Hexagonal ScZn2S3F from first principles

This crystal was modelled from ScZn2Te3F (P-6m2; itself a randomly generated crystal) by replacing Te by S.

The geometry is from PBEsol (Quantum ESPRESSO, 45 Ry cutoff) under symmetry constraints. Single-point runs followed with LAK (VASP). Values from the machine-learned potential PET-MAD-S 1.6 follow a separate relaxation.

Computing times, on virtual CPUs of a shared server
Method | k-points | One run
PBEsol (Quantum ESPRESSO) | 9×9×3 | 2.8 min on 1 CPU
LAK (VASP) | 9×9×3 | not given
PET-MAD-S 1.6 | n/a | under 1 s on 1 CPU
One run is the wall time to compute the 7-atom cell from scratch, at fixed geometry with those k-points, plus any analysis of its bands, orbitals and charges, which differs between methods.

A machine-learned potential finds that this structure, once disturbed, distorts and gains at least 233 meV per atom. The formation energy's elemental references include the S8 molecule.

Hexagonal, P-6m2 (No. 187), with a = 3.607 Å, c = 9.417 Å
F 1b (0, 0, 1/2)
Sc 1f (2/3, 1/3, 1/2)
Zn 2g (0, 0, 0.154)
S 2h (1/3, 2/3, 0.301), 1e (2/3, 1/3, 0)

Zn has 6 S at 2.50 to 2.54 Å.

Property | Method and value
Band gap (eV) | PBEsol gives 1.60, LAK gives 2.22
Formation energy (eV/atom) | PBEsol gives −1.459, PET-MAD-S 1.6 gives −1.657
Volume per atom (Å³) | PBEsol gives 15.16, PET-MAD-S 1.6 gives 15.62
Bulk modulus (GPa) | PET-MAD-S 1.6 gives 110
Harmonic-mean hole mass (m_e) | PBEsol gives 0.60

In PBEsol the gap is nearly direct; the valence edge is mainly S p.

At 0 K, PET-MAD-S 1.6 finds no imaginary vibration in a supercell of 28 atoms.